Relaxed point defects in K2HgO2 (I4/mmm)

Each is one defect in a periodic cell, named by the atoms that it adds and removes. Nearby atoms may have rearranged, and its site needn't be the most stable one. Unless it was free, the lattice is the bulk crystal's, which may come from another functional.

One interstitial O atom (Hg12K24O25, charge -1, atomic moments summing to 0.8 μB), relaxed in r2SCAN:
61
Lattice="7.7971 -7.7971 0 9.7464 1.9493 -6.9778 9.7464 1.9493 6.9778" pbc="T T T"
O 17.576 -5.824 -4.973
O 13.651 -1.951 -5
K 15.608 -3.93 -4.635
K 19.478 -3.918 -4.63
K 11.671 0.005 -4.635
K 15.592 -0.006 -4.613
K 7.798 -0.01 -4.503
K 13.646 -5.857 -2.37
K 9.748 -1.959 -2.369
K 13.658 -1.945 -2.35
K 9.748 1.942 -2.366
K 21.444 -1.958 -2.316
K 17.531 -1.932 -2.346
K 13.668 1.931 -2.347
O 7.798 -3.893 -1.984
O 11.696 -3.907 -1.986
O 15.594 -3.919 -1.983
O 19.486 -3.909 -1.982
O 23.392 -3.906 -1.995
O 3.91 -0.004 -1.983
O 7.798 -0.009 -1.965
O 11.683 -0.009 -1.983
O 15.561 -0.04 -2.008
O 19.494 -0.007 -1.995
Hg 23.499 -4.013 -0.002
Hg 3.909 -3.898 -0.002
Hg 7.795 -3.89 -0.003
Hg 11.696 -3.908 -0.003
Hg 15.595 -3.921 -0.002
Hg 19.482 -3.913 -0.002
Hg 3.912 -0.007 -0.002
Hg 7.798 -0.009 -0.003
Hg 11.679 -0.007 -0.002
Hg 15.615 0.015 -0.002
Hg 19.388 0.097 -0.002
O 17.535 1.946 -0.002
Hg 19.471 3.869 -0.001
O 7.798 -3.892 1.978
O 11.696 -3.908 1.979
O 15.593 -3.919 1.979
O 19.485 -3.911 1.979
O 23.392 -3.906 1.991
O 3.91 -0.005 1.979
O 7.798 -0.009 1.96
O 11.683 -0.009 1.979
O 15.56 -0.039 2.005
O 19.493 -0.008 1.991
K 21.442 -1.958 2.31
K 13.658 -1.945 2.347
K 17.53 -1.931 2.341
K 13.667 1.932 2.342
K 13.646 -5.856 2.366
K 9.748 -1.958 2.366
K 9.746 1.942 2.363
K 7.799 -0.009 4.499
K 15.608 -3.93 4.631
K 19.478 -3.919 4.627
K 11.672 0.005 4.631
K 15.592 -0.006 4.609
O 17.576 -5.824 4.971
O 13.651 -1.951 4.996

O in place of one K atom (Hg12K23O25, charge +1), loosely relaxed in r2SCAN:
60
Lattice="7.7971 -7.7971 0 9.7464 1.9493 -6.9778 9.7464 1.9493 6.9778" pbc="T T T"
Hg 13.622 -1.943 -6.958
O 9.755 1.94 -5.184
O 13.622 -1.922 -4.977
K 19.42 -3.996 -4.692
K 11.617 0.085 -4.693
K 15.684 -4.007 -4.564
K 11.725 -3.872 -4.592
K 7.882 0.097 -4.528
K 13.913 1.965 -2.486
K 9.624 -1.956 -2.355
K 13.68 -1.984 -2.384
K 17.459 -1.966 -2.378
K 13.737 -5.845 -2.302
K 17.558 1.911 -2.33
O 10.621 2.013 -2.158
O 19.253 -4.591 -1.988
O 7.797 -3.933 -1.972
O 23.358 -3.865 -1.951
O 15.532 -3.78 -1.966
O 19.479 -0.153 -1.951
O 3.867 0.022 -1.999
O 15.549 -0.03 -1.981
O 11.45 0.815 -2.004
O 11.665 -3.748 -1.945
O 7.701 -0.137 -1.926
Hg 19.373 -4.163 0.028
Hg 7.798 -3.93 0.01
Hg 11.67 -3.852 0.034
Hg 15.604 -3.857 -0.001
Hg 23.375 -3.879 0.036
Hg 19.486 -0.071 0.033
Hg 3.899 0.01 -0.021
Hg 7.787 -0.047 0.037
Hg 15.578 0.004 0.007
Hg 11.561 0.332 0.002
O 19.505 -3.855 1.934
O 11.699 -0.041 1.898
O 7.809 -3.924 1.994
O 11.672 -3.934 2.015
O 15.612 -3.881 1.984
O 23.38 -3.886 2.013
O 3.917 -0.002 1.959
O 7.813 -0.009 2.026
O 15.596 0.022 1.981
O 19.503 0.001 2.011
K 13.676 -5.827 2.321
K 17.429 -5.844 2.335
K 5.863 -1.983 2.298
K 13.67 -1.961 2.339
K 9.717 -1.992 2.37
K 17.513 -1.91 2.376
K 13.731 1.963 2.41
K 15.592 -3.891 4.631
K 19.496 -3.886 4.615
K 11.781 -3.84 4.609
K 11.68 -0.01 4.604
K 15.555 -0.033 4.634
O 9.742 1.92 4.833
O 13.611 -1.951 5.009
Hg 9.736 1.932 6.811

O in place of one K atom (Hg12K23O25, charge -3), loosely relaxed in r2SCAN:
60
Lattice="7.7971 -7.7971 0 9.7464 1.9493 -6.9778 9.7464 1.9493 6.9778" pbc="T T T"
O 17.59 -5.819 -5.317
O 13.563 -1.982 -5
K 19.437 -3.955 -4.596
K 11.705 -3.882 -4.572
K 15.784 -4.119 -4.42
K 15.437 -0.156 -4.437
K 11.508 0.163 -4.444
O 8.607 0.816 -2.453
K 13.623 -1.973 -2.408
K 17.618 -1.925 -2.335
K 13.66 2.028 -2.341
K 13.933 -5.89 -2.245
K 9.691 -1.638 -2.243
O 7.558 -0.22 -2.21
O 7.83 -3.945 -1.969
O 11.71 -3.885 -1.99
O 23.431 -3.829 -1.97
O 19.668 -3.716 -1.995
O 3.845 0.042 -1.973
O 19.56 0.048 -1.971
O 15.554 -3.589 -1.912
O 12.005 -0.04 -1.92
O 15.665 0.077 -1.946
Hg 3.894 -3.885 -0.001
Hg 7.75 -3.873 0.037
Hg 11.689 -3.904 -0.015
Hg 19.565 -3.822 -0.032
Hg 23.397 -3.826 0.013
Hg 15.606 -3.737 0.042
Hg 3.919 -0.036 0.032
Hg 11.856 0.015 0.035
Hg 15.599 0.011 0.016
Hg 19.56 0.007 0.012
Hg 7 -0.792 0.198
O 19.514 -3.877 1.95
O 7.779 -3.96 2.049
O 11.69 -3.904 1.966
O 23.375 -3.855 1.994
O 15.604 -3.831 2.024
O 3.846 -0.009 2.043
O 11.761 0.013 2.017
O 15.553 -0.039 1.983
O 19.524 -0.019 1.992
O 7.873 0.076 2.086
K 9.711 1.914 2.072
K 17.628 2.032 2.213
K 13.724 -5.928 2.317
K 9.664 -1.871 2.315
K 13.63 -1.962 2.358
K 17.587 -1.906 2.421
K 13.688 1.997 2.417
K 15.636 -3.875 4.6
K 19.527 -3.856 4.584
K 11.759 -3.833 4.559
K 15.532 -0.056 4.556
K 7.83 0.04 4.624
K 11.717 0.046 4.593
O 17.586 -5.799 4.697
O 13.639 -1.956 4.984
Hg 17.613 -5.787 6.679

O in place of one K atom (Hg12K23O25, charge -2, atomic moments summing to 0.8 μB), loosely relaxed in r2SCAN:
60
Lattice="7.7971 -7.7971 0 9.7464 1.9493 -6.9778 9.7464 1.9493 6.9778" pbc="T T T"
O 17.585 -5.813 -5.291
O 13.605 -1.965 -5
K 19.434 -3.955 -4.574
K 11.711 -3.88 -4.583
K 15.762 -4.071 -4.451
K 15.5 -0.09 -4.507
K 11.536 0.157 -4.463
K 13.634 -1.957 -2.406
O 8.554 0.761 -2.382
K 13.873 -5.862 -2.285
K 17.598 -1.942 -2.334
K 9.727 -1.715 -2.286
K 13.644 2.007 -2.336
O 7.529 -0.26 -2.188
O 7.82 -3.916 -1.964
O 11.7 -3.894 -1.991
O 23.433 -3.839 -1.966
O 19.656 -3.728 -1.988
O 3.875 0.027 -1.966
O 19.55 0.047 -1.966
O 15.652 0.064 -1.961
O 15.536 -3.634 -1.92
O 11.953 -0.056 -1.923
Hg 7.787 -3.87 0.028
Hg 11.685 -3.908 -0.016
Hg 15.592 -3.769 0.035
Hg 19.557 -3.83 -0.025
Hg 23.404 -3.835 0.014
Hg 3.924 -0.004 0.026
Hg 11.82 0.001 0.032
Hg 15.597 0.009 0.006
Hg 19.552 0.013 0.014
Hg 23.378 -0.003 0.005
Hg 7.237 -0.558 0.137
O 7.79 -3.91 2.023
O 11.685 -3.906 1.964
O 15.598 -3.852 2.018
O 19.505 -3.884 1.957
O 23.386 -3.865 1.995
O 3.889 0 2.021
O 11.738 0.008 2.015
O 15.568 -0.022 1.981
O 19.519 -0.008 1.994
O 7.846 0.051 2.102
K 9.721 1.928 2.115
K 17.617 2.021 2.2
K 13.629 -1.96 2.349
K 13.695 -5.876 2.351
K 9.714 -1.899 2.35
K 17.579 -1.918 2.402
K 13.673 1.991 2.4
K 15.632 -3.879 4.601
K 19.522 -3.863 4.579
K 11.749 -3.844 4.569
K 15.503 -0.086 4.578
K 11.712 0.041 4.598
O 17.579 -5.807 4.725
K 7.82 0.027 4.653
O 13.633 -1.96 4.996
Hg 17.599 -5.792 6.706

O in place of one Hg atom (Hg11K24O25, charge -1, atomic moments summing to 0.8 μB), loosely relaxed in r2SCAN:
60
Lattice="7.7971 -7.7971 0 9.7464 1.9493 -6.9778 9.7464 1.9493 6.9778" pbc="T T T"
Hg 13.634 -1.949 -6.958
O 13.636 -1.946 -4.982
K 15.673 -3.985 -4.706
K 19.422 -3.955 -4.665
K 7.893 0.11 -4.734
K 11.594 0.094 -4.711
O 17.567 -5.809 -4.611
K 11.694 -3.889 -4.599
K 15.574 -0.006 -4.592
K 13.649 -5.852 -2.385
K 13.626 -1.953 -2.384
K 17.52 -1.984 -2.367
K 9.732 -1.933 -2.387
K 13.597 1.937 -2.369
K 17.556 1.97 -2.304
K 17.534 -5.842 -2.143
O 7.787 -3.894 -1.967
O 11.663 -3.918 -1.978
O 15.533 -3.871 -1.953
O 23.337 -3.921 -1.989
O 3.894 0.002 -1.968
O 7.749 -0.036 -1.987
O 11.708 -0.046 -1.954
O 15.582 0.001 -1.972
O 19.463 -0.046 -1.991
O 19.516 -3.863 -1.936
Hg 7.791 -3.859 0.012
Hg 11.684 -3.901 0.002
Hg 15.528 -3.855 0.029
Hg 19.524 -3.854 0.044
Hg 23.332 -3.917 -0.009
Hg 11.728 -0.054 0.028
Hg 3.926 0.008 0.012
Hg 7.742 -0.045 -0.004
Hg 15.58 -0.001 0.009
Hg 19.465 -0.049 -0.01
O 11.701 -3.888 1.98
O 15.566 -3.88 2.013
O 19.493 -3.887 2.027
O 23.337 -3.904 1.972
O 7.792 -3.843 1.991
O 3.94 0.008 1.99
O 7.776 -0.014 1.977
O 11.707 -0.021 2.011
O 15.582 -0.002 1.987
O 19.476 -0.042 1.971
K 9.732 1.943 2.137
K 13.648 -5.844 2.382
K 17.521 -1.957 2.394
K 9.744 -1.942 2.382
K 13.636 -1.949 2.42
K 13.626 1.94 2.395
O 17.545 -5.84 4.617
K 11.687 -3.902 4.602
K 15.576 -0.006 4.601
K 19.437 -3.944 4.706
K 15.648 -4.005 4.768
K 11.584 0.063 4.765
O 13.631 -1.954 5.019
O 9.5 1.696 6.005

O in place of one Hg atom (Hg11K24O25, charge +1, atomic moments summing to 0.9 μB), loosely relaxed in r2SCAN:
60
Lattice="7.7971 -7.7971 0 9.7464 1.9493 -6.9778 9.7464 1.9493 6.9778" pbc="T T T"
O 9.865 1.896 -5.827
O 13.656 -1.956 -4.996
K 11.745 -0.038 -4.661
K 11.694 -3.904 -4.628
K 15.563 -3.869 -4.648
K 15.609 0.003 -4.63
K 9.752 1.948 -2.353
K 13.639 -5.854 -2.344
K 9.799 -5.821 -2.316
K 9.75 -1.967 -2.345
K 13.651 -1.951 -2.344
K 17.555 -1.934 -2.345
K 17.509 1.915 -2.32
K 13.664 1.95 -2.347
O 7.804 -3.958 -1.983
O 11.703 -3.901 -1.983
O 15.629 -3.926 -1.99
O 19.474 -3.921 -1.99
O 23.438 -3.895 -1.985
O 3.868 -0.006 -1.984
O 7.827 0.021 -1.991
O 11.672 0.026 -1.99
O 15.601 -0.001 -1.983
O 19.501 0.053 -1.984
Hg 3.911 -3.905 -0.001
Hg 7.805 -3.935 0
Hg 11.707 -3.894 0
Hg 15.631 -3.927 -0.001
Hg 19.472 -3.925 0
Hg 23.399 -3.894 -0.001
O 26.714 -3.681 0.007
Hg 3.885 -0.006 0
Hg 7.831 0.024 -0.001
Hg 11.671 0.029 0
Hg 15.594 -0.007 -0.001
Hg 19.502 0.035 -0.001
O 7.803 -3.96 1.983
O 11.702 -3.901 1.982
O 15.629 -3.926 1.989
O 19.475 -3.922 1.99
O 23.44 -3.895 1.982
O 3.869 -0.007 1.984
O 7.827 0.02 1.988
O 11.672 0.027 1.991
O 15.601 -0.001 1.982
O 19.501 0.051 1.983
K 13.639 -5.853 2.341
K 9.8 -5.821 2.316
K 9.749 -1.966 2.343
K 13.65 -1.949 2.344
K 17.554 -1.934 2.345
K 17.511 1.916 2.317
K 13.665 1.952 2.347
K 9.751 1.949 2.35
K 11.694 -3.904 4.628
K 15.563 -3.869 4.648
K 15.61 0.004 4.629
K 11.744 -0.036 4.662
O 13.656 -1.954 4.994
O 9.85 1.902 5.83

K in place of one O atom (Hg12K25O23, charge +2, atomic moments summing to 0.7 μB), relaxed in r2SCAN:
60
Lattice="7.7971 -7.7971 0 9.7464 1.9493 -6.9778 9.7464 1.9493 6.9778" pbc="T T T"
Hg 17.537 -5.818 -6.949
O 13.474 -1.751 -5.059
K 15.361 -3.372 -4.757
K 11.723 -3.842 -4.627
K 11.687 0.017 -4.56
K 16.353 -5.851 -3.77
K 9.765 -5.815 -2.355
K 9.773 -1.964 -2.371
K 13.616 -1.95 -2.379
K 17.594 -1.935 -2.389
K 13.712 1.965 -2.351
K 13.506 -5.86 -2.323
O 15.676 -3.989 -2.119
O 15.594 -0.063 -2.093
O 7.879 0.09 -2.12
O 7.789 -3.864 -2.05
O 11.71 -3.875 -2.003
O 23.437 -3.906 -1.951
O 3.887 -0.022 -1.982
O 19.51 0.001 -2.014
O 19.56 -3.865 -1.943
O 11.758 -0.02 -1.936
K 10.07 1.959 -1.392
Hg 7.815 -3.898 -0.072
Hg 15.57 -3.912 -0.124
Hg 15.493 -0.148 -0.12
Hg 7.771 -0.01 -0.128
Hg 11.699 -3.885 -0.021
Hg 23.587 -3.897 0.018
Hg 19.676 -3.758 0.039
Hg 3.817 0.009 -0.002
Hg 19.524 0.021 -0.039
Hg 11.83 -0.145 0.051
O 15.604 -3.957 1.849
O 7.768 -0.013 1.847
O 7.813 -3.957 1.913
O 15.42 -0.204 1.862
O 19.503 0.062 1.949
O 11.691 -3.912 1.957
O 19.627 -3.853 2.01
O 23.787 -3.892 2.005
O 3.755 0.043 1.98
O 11.722 -0.045 2.014
K 17.285 1.42 2.223
K 13.64 -5.857 2.326
K 13.607 -2.055 2.347
K 9.738 -1.954 2.317
K 17.542 -2.038 2.296
K 5.813 -1.861 2.271
K 9.766 1.927 2.321
K 13.652 1.907 2.344
K 9.845 -5.713 2.396
K 15.567 -3.863 4.54
K 7.787 -0.05 4.549
K 11.746 -3.883 4.615
K 11.696 -0.012 4.602
K 15.532 -0.042 4.595
O 17.519 -5.83 4.929
O 13.641 -1.943 4.953
Hg 13.531 -1.831 6.914

Hg in place of one O atom (Hg13K24O23, charge +2), relaxed in r2SCAN:
60
Lattice="7.7971 -7.7971 0 9.7464 1.9493 -6.9778 9.7464 1.9493 6.9778" pbc="T T T"
Hg 17.517 -5.495 -6.512
O 13.378 -1.718 -5.063
K 14.902 -3.695 -4.794
K 15.573 -0.028 -4.622
K 11.641 0.084 -4.526
Hg 17.529 -4.6 -3.967
K 13.655 -5.958 -2.432
K 13.681 -1.945 -2.396
K 17.561 -1.755 -2.361
K 13.643 1.879 -2.404
O 15.858 -4.066 -2.327
O 19.197 -4.092 -2.32
K 9.743 -2.08 -2.338
K 17.56 1.975 -2.249
O 11.793 -3.972 -2.138
O 23.298 -3.892 -2.097
O 3.892 -0.027 -2.039
O 15.58 0.003 -1.996
O 19.542 -0.01 -1.951
O 7.819 -4.011 -1.934
O 7.701 -0.187 -1.877
O 11.795 -0.187 -1.865
K 9.747 1.401 -1.669
Hg 15.795 -3.967 -0.3
Hg 19.296 -3.962 -0.297
Hg 11.884 -3.811 -0.166
Hg 23.299 -3.939 -0.115
Hg 3.939 -0.047 -0.062
Hg 7.799 -4.1 0.042
Hg 15.592 0.014 -0.015
Hg 19.486 0.071 0.03
Hg 7.694 -0.194 0.111
Hg 11.827 -0.15 0.125
O 15.71 -3.937 1.673
O 19.428 -3.899 1.673
O 11.945 -3.675 1.813
O 23.321 -3.953 1.868
O 3.97 -0.029 1.923
O 7.782 -4.212 2.047
O 15.62 0.02 1.963
O 19.424 0.141 2.012
O 7.826 -0.089 2.083
O 11.706 -0.003 2.089
K 10.42 -5.618 2.209
K 21.279 -1.948 2.226
K 13.785 -5.838 2.256
K 13.791 -1.912 2.338
K 17.538 -1.944 2.309
K 13.617 1.941 2.299
K 9.81 -1.963 2.367
K 9.768 1.924 2.403
K 17.417 1.906 2.417
K 19.522 -3.951 4.583
K 15.584 -3.933 4.606
K 11.752 -3.802 4.564
K 15.566 -0.084 4.61
K 11.657 0.043 4.702
O 13.655 -1.979 4.956
O 17.511 -5.822 5.462
Hg 13.502 -1.812 6.914

Hg in place of one O atom (Hg13K24O23, charge +1, atomic moments summing to 0.7 μB), loosely relaxed in r2SCAN:
60
Lattice="7.7971 -7.7971 0 9.7464 1.9493 -6.9778 9.7464 1.9493 6.9778" pbc="T T T"
O 13.499 -1.8 -5.017
Hg 17.51 -5.383 -4.678
K 11.653 -3.862 -4.647
K 11.705 -0.041 -4.567
K 15.562 -0.022 -4.636
K 15.142 -3.629 -4.49
K 13.641 -5.884 -2.352
K 9.727 -1.97 -2.355
K 17.551 -2.021 -2.356
K 13.595 -1.891 -2.313
K 13.648 1.929 -2.337
O 11.714 -3.89 -2.032
O 15.528 -3.88 -1.957
O 19.553 -3.885 -1.97
O 23.406 -3.918 -1.995
O 3.897 -0.025 -1.974
O 7.781 -0.026 -1.998
O 11.676 -0.007 -1.962
O 15.587 -0.045 -2.019
O 19.506 -0.034 -2.003
O 7.803 -3.919 -1.946
K 9.734 1.934 -1.652
Hg 11.792 -3.831 -0.056
Hg 7.795 -4.109 0.022
Hg 23.44 -3.908 -0.015
Hg 15.514 -3.828 0.02
Hg 19.59 -3.831 0.006
Hg 7.728 -0.12 -0.023
Hg 11.749 -0.068 0.016
Hg 3.864 -0.012 0.005
Hg 15.593 -0.034 -0.037
Hg 19.48 0.025 -0.022
O 11.87 -3.762 1.927
O 15.588 -0.018 1.946
O 7.788 -4.333 1.998
O 15.601 -3.878 1.99
O 19.545 -3.859 1.979
O 23.465 -3.89 1.969
O 7.76 -0.13 1.95
O 3.842 0.005 1.99
O 11.721 -0.031 1.984
O 19.459 0.078 1.963
K 9.754 1.94 2.11
K 13.72 -5.864 2.346
K 9.769 -1.966 2.342
K 17.554 -1.963 2.363
K 13.704 -1.902 2.374
K 17.413 1.818 2.375
K 13.647 1.949 2.353
K 10.187 -5.582 2.468
K 15.577 -3.892 4.575
K 19.532 -3.9 4.578
K 7.772 -0.072 4.553
K 11.717 -0.028 4.559
K 15.589 -0.039 4.627
O 9.74 1.891 4.596
K 11.781 -3.844 4.655
O 13.67 -1.942 4.992
Hg 9.719 1.876 6.615
Hg 13.584 -1.865 6.958

Hg in place of one K atom (Hg13K23O24, charge +1), loosely relaxed in r2SCAN:
60
Lattice="7.7971 -7.7971 0 9.7464 1.9493 -6.9778 9.7464 1.9493 6.9778" pbc="T T T"
Hg 17.522 -5.846 -6.861
Hg 13.624 -1.95 -6.944
O 13.624 -1.946 -4.961
O 17.524 -5.845 -4.863
K 15.582 -3.91 -4.625
K 19.457 -3.913 -4.634
K 7.793 0.019 -4.635
K 11.657 0.02 -4.623
K 15.583 0.013 -4.646
K 13.636 -5.823 -2.383
K 17.491 -1.963 -2.38
K 9.747 -1.931 -2.381
K 13.606 1.926 -2.38
Hg 17.517 -5.841 -2.292
K 13.605 -1.93 -2.344
K 17.503 1.931 -2.34
O 19.128 -4.239 -2.009
O 15.773 -4.116 -1.984
O 11.713 -3.853 -1.968
O 23.31 -3.912 -1.99
O 7.787 -3.842 -1.988
O 19.452 -0.062 -1.99
O 3.932 0.013 -1.992
O 15.53 -0.038 -1.967
O 11.488 0.189 -1.983
O 8.118 0.34 -2.011
Hg 19.307 -4.061 -0.013
Hg 15.661 -4.001 0.009
Hg 7.783 -3.874 -0.005
Hg 11.685 -3.884 0.017
Hg 23.341 -3.91 -0.007
Hg 3.901 0.008 -0.009
Hg 15.561 -0.009 0.018
Hg 19.456 -0.028 -0.007
Hg 11.585 0.089 0.009
Hg 7.938 0.169 -0.015
O 19.459 -3.907 1.944
O 7.788 0.015 1.942
O 7.775 -3.899 1.974
O 11.666 -3.907 1.998
O 15.577 -3.902 1.978
O 23.367 -3.9 1.971
O 3.879 0.001 1.97
O 11.663 0.006 1.981
O 15.58 0.007 2
O 19.469 0.002 1.972
K 21.409 -1.956 2.335
K 13.622 -1.947 2.348
K 13.609 -5.848 2.352
K 9.724 -1.962 2.353
K 17.518 -1.937 2.353
K 13.633 1.946 2.351
K 17.522 -5.848 2.479
K 11.682 -3.889 4.629
K 19.487 -3.882 4.638
K 15.562 -0.012 4.629
K 15.566 -3.893 4.651
K 11.678 -0.005 4.651
O 13.621 -1.951 5.024
O 17.52 -5.85 5.113

One O vacancy (Hg25K50O49, charge +1, atomic moments summing to 0.7 μB), relaxed in r2SCAN:
124
Lattice="0 0 -13.9557 -9.7464 -9.7464 -6.9778 -9.7464 9.7464 -6.9778" pbc="T T T"
Hg -19.483 -0.007 -27.763
K -15.571 -0.001 -23.263
K -15.574 3.916 -23.269
O -13.651 -1.951 -22.919
O -17.56 -1.931 -22.934
O -17.558 1.93 -22.937
O -13.651 1.95 -22.919
O -13.639 5.85 -22.908
Hg -9.746 -5.9 -20.93
Hg -13.646 -1.95 -20.936
Hg -13.646 1.95 -20.937
Hg -9.746 5.901 -20.931
O -9.749 -1.965 -18.953
O -13.648 -1.947 -18.956
O -13.649 1.947 -18.956
O -9.749 1.967 -18.953
O -9.746 -5.954 -18.94
O -9.747 5.955 -18.941
K -7.68 -7.679 -18.55
K -11.696 -3.892 -18.576
K -7.799 -3.887 -18.577
K -15.585 0 -18.579
K -11.687 0.001 -18.577
K -7.809 0.001 -18.577
K -11.698 3.89 -18.577
K -7.799 3.891 -18.578
K -7.681 7.68 -18.547
K -9.743 -5.828 -16.284
K -13.634 -1.95 -16.318
K -9.743 -1.947 -16.31
K -5.854 -1.95 -16.318
K -13.634 1.946 -16.319
K -9.743 1.944 -16.31
K -5.854 1.948 -16.317
K -13.661 5.828 -16.291
K -9.744 5.826 -16.285
K -5.828 5.829 -16.291
O -11.675 -7.815 -15.956
O -11.676 7.813 -15.959
O -11.693 -3.908 -15.941
O -7.792 -3.908 -15.941
O -15.609 -0.001 -15.929
O -11.695 -0.001 -15.937
O -7.791 -0.001 -15.937
O -3.882 -0.001 -15.93
O -15.595 3.894 -15.93
O -11.694 3.905 -15.941
O -7.793 3.906 -15.941
O -3.893 3.894 -15.929
Hg -7.8 -7.8 -13.97
Hg -11.697 -3.9 -13.958
Hg -7.796 -3.9 -13.958
Hg -3.918 -3.916 -13.953
Hg -15.649 0 -13.952
Hg -11.703 0 -13.957
Hg -7.791 0 -13.957
Hg -3.845 0 -13.953
Hg -11.697 3.9 -13.958
Hg -7.796 3.9 -13.958
Hg -3.914 3.912 -13.951
Hg -7.8 7.799 -13.967
O -7.807 -7.803 -11.991
O -11.697 -3.898 -11.978
O -7.802 -3.899 -11.978
O -3.925 -3.921 -11.967
O -15.703 0 -11.962
O -11.717 0.001 -11.975
O -7.783 0.001 -11.975
O -3.791 0 -11.964
O -11.696 3.9 -11.979
O -7.801 3.899 -11.978
O -3.922 3.918 -11.966
O -7.806 7.803 -11.988
K -5.853 -5.851 -11.597
K -9.751 -5.834 -11.602
K -2.067 -2.067 -11.572
K -13.64 -1.95 -11.599
K -9.75 -1.938 -11.6
K -5.86 -1.947 -11.599
K -9.75 1.939 -11.6
K -5.857 1.947 -11.599
K -13.638 1.951 -11.599
K -2.063 2.065 -11.57
K -9.75 5.835 -11.603
K -5.851 5.85 -11.597
K -7.773 -7.774 -9.351
K -7.772 7.771 -9.354
K -11.694 -3.891 -9.34
K -7.797 -3.891 -9.341
K -11.691 -0.001 -9.333
K -7.799 -0.001 -9.333
K -3.916 -0.001 -9.308
K -11.693 3.888 -9.341
K -7.796 3.888 -9.341
K -3.914 3.915 -9.312
K 0.001 0 -9.201
O -9.745 -5.864 -8.951
O -9.744 -1.953 -8.959
O -5.837 -1.952 -8.963
O -5.837 1.949 -8.963
O -9.744 1.951 -8.959
O -5.849 5.85 -8.953
O -9.745 5.862 -8.952
O -9.744 9.746 -8.919
Hg -5.829 -5.83 -6.975
Hg -9.747 -1.955 -6.979
Hg -5.846 -1.95 -6.98
Hg -1.947 -1.947 -6.992
Hg -1.947 1.948 -6.989
Hg -9.747 1.955 -6.979
Hg -5.847 1.95 -6.98
Hg -5.832 5.832 -6.975
O -5.826 -5.822 -4.989
O -5.849 -1.946 -5
O -1.946 -1.941 -5.013
O -5.849 1.949 -5
O -1.946 1.944 -5.01
O -5.827 5.825 -4.99
K -3.897 -3.895 -4.619
K -3.914 0.002 -4.624
K -0.003 0.001 -4.624
K -3.898 3.897 -4.618
K -1.971 -1.972 -2.373
K -1.971 1.97 -2.373

One interstitial K atom (Hg25K51O50, charge +1), relaxed in r2SCAN:
126
Lattice="0 0 -13.9557 -9.7464 -9.7464 -6.9778 -9.7464 9.7464 -6.9778" pbc="T T T"
K -17.504 1.917 -25.544
K -15.564 -0.02 -23.313
K -15.496 3.903 -23.28
O -13.622 -5.843 -22.854
O -17.529 -1.955 -22.913
O -13.642 -1.956 -22.945
O -17.45 1.886 -22.876
O -13.626 1.937 -22.914
O -13.616 5.864 -22.915
Hg -13.704 -1.882 -20.974
Hg -9.723 -5.839 -20.881
Hg -17.538 -1.94 -20.934
Hg -17.477 1.89 -20.89
Hg -13.644 1.948 -20.933
O -17.555 -1.935 -18.955
O -13.706 -1.86 -18.988
O -9.662 -1.838 -18.995
O -13.657 1.964 -18.951
O -9.734 1.972 -18.951
O -13.661 5.828 -18.952
O -9.738 5.837 -18.952
O -9.689 9.663 -18.99
O -9.68 -5.817 -18.892
K -11.671 -3.453 -18.844
K -7.738 -3.839 -18.564
K -15.615 0.03 -18.553
K -11.692 0.09 -18.583
K -11.696 3.901 -18.574
K -11.701 7.712 -18.584
K -7.78 7.775 -18.554
K -7.769 0.044 -18.549
K -15.585 3.895 -18.544
K -7.809 3.907 -18.544
K -11.695 -5.842 -17.422
K -13.672 -1.909 -16.321
K -9.689 -1.891 -16.321
K -5.799 -1.919 -16.337
K -17.533 1.954 -16.29
K -13.643 1.957 -16.303
K -9.732 1.965 -16.303
K -5.843 1.963 -16.289
K -13.647 5.83 -16.304
K -9.738 5.839 -16.303
K -5.851 5.845 -16.29
K -9.713 9.707 -16.322
K -9.276 -5.819 -16.062
O -11.657 -3.817 -15.98
O -11.684 -0.004 -15.966
O -3.88 0.011 -15.975
O -7.675 -3.812 -15.889
O -15.6 0.007 -15.934
O -7.768 0.019 -15.933
O -15.596 3.893 -15.905
O -11.689 3.898 -15.937
O -7.783 3.904 -15.905
Hg -11.684 -3.872 -13.992
Hg -3.895 -3.897 -13.956
Hg -3.961 -0.072 -14.005
Hg -15.599 -0.005 -13.956
Hg -11.693 -0.002 -13.984
Hg -7.788 -0.006 -13.955
Hg -11.694 3.899 -13.955
Hg -7.717 -3.829 -13.904
Hg -7.791 3.899 -13.925
Hg -3.918 3.893 -13.902
O -11.695 -7.77 -12.025
O -11.703 -3.918 -12.017
O -3.983 -0.105 -12.02
O -15.59 -0.009 -11.977
O -11.703 -0.007 -12.003
O -7.816 -0.02 -11.977
O -11.7 3.9 -11.974
O -7.806 -7.795 -11.941
O -15.592 -3.895 -11.94
O -7.808 -3.907 -11.934
K -1.976 1.508 -11.852
O -7.792 3.896 -11.943
O -3.966 3.877 -11.913
K -9.742 -5.847 -11.567
K -5.875 -1.989 -11.573
K -13.642 -1.942 -11.617
K -9.761 -1.949 -11.618
K -13.638 1.946 -11.607
K -9.765 1.943 -11.607
K -5.905 1.897 -11.589
K -13.631 5.858 -11.608
K -9.759 5.854 -11.608
K -5.889 5.887 -11.588
K -11.687 -7.799 -9.36
K -11.694 -3.894 -9.356
K -11.698 0.007 -9.365
K -7.838 -0.03 -9.36
K -11.684 7.79 -9.366
K -7.823 7.818 -9.358
K -7.793 -3.913 -9.311
K -3.951 -0.06 -9.345
K -11.693 3.898 -9.336
K -7.891 3.893 -9.326
K -4.365 3.871 -9.081
O -9.74 -9.737 -8.991
O -9.752 -1.96 -8.994
O -5.867 -1.971 -8.956
O -1.95 -1.946 -8.989
O -9.766 1.932 -8.958
O -1.983 1.868 -9.01
O -9.757 5.859 -8.959
O -9.759 -5.851 -8.9
O -5.962 1.859 -8.912
O -5.938 5.911 -8.92
Hg -9.676 -1.873 -7.024
Hg -5.853 -1.942 -6.978
Hg -1.95 -1.945 -7.006
Hg -9.747 1.948 -6.977
Hg -1.962 1.928 -7.022
Hg -9.745 5.851 -6.977
Hg -9.687 9.685 -7.02
Hg -5.851 -5.846 -6.947
Hg -5.927 1.881 -6.927
Hg -5.916 5.911 -6.934
O -5.859 -5.84 -4.964
O -5.831 -1.923 -4.999
O -1.948 -1.937 -5.026
O -5.842 1.964 -4.957
K -3.887 0.005 -4.642
K -0.007 -0.001 -4.642
K -3.908 3.905 -4.589
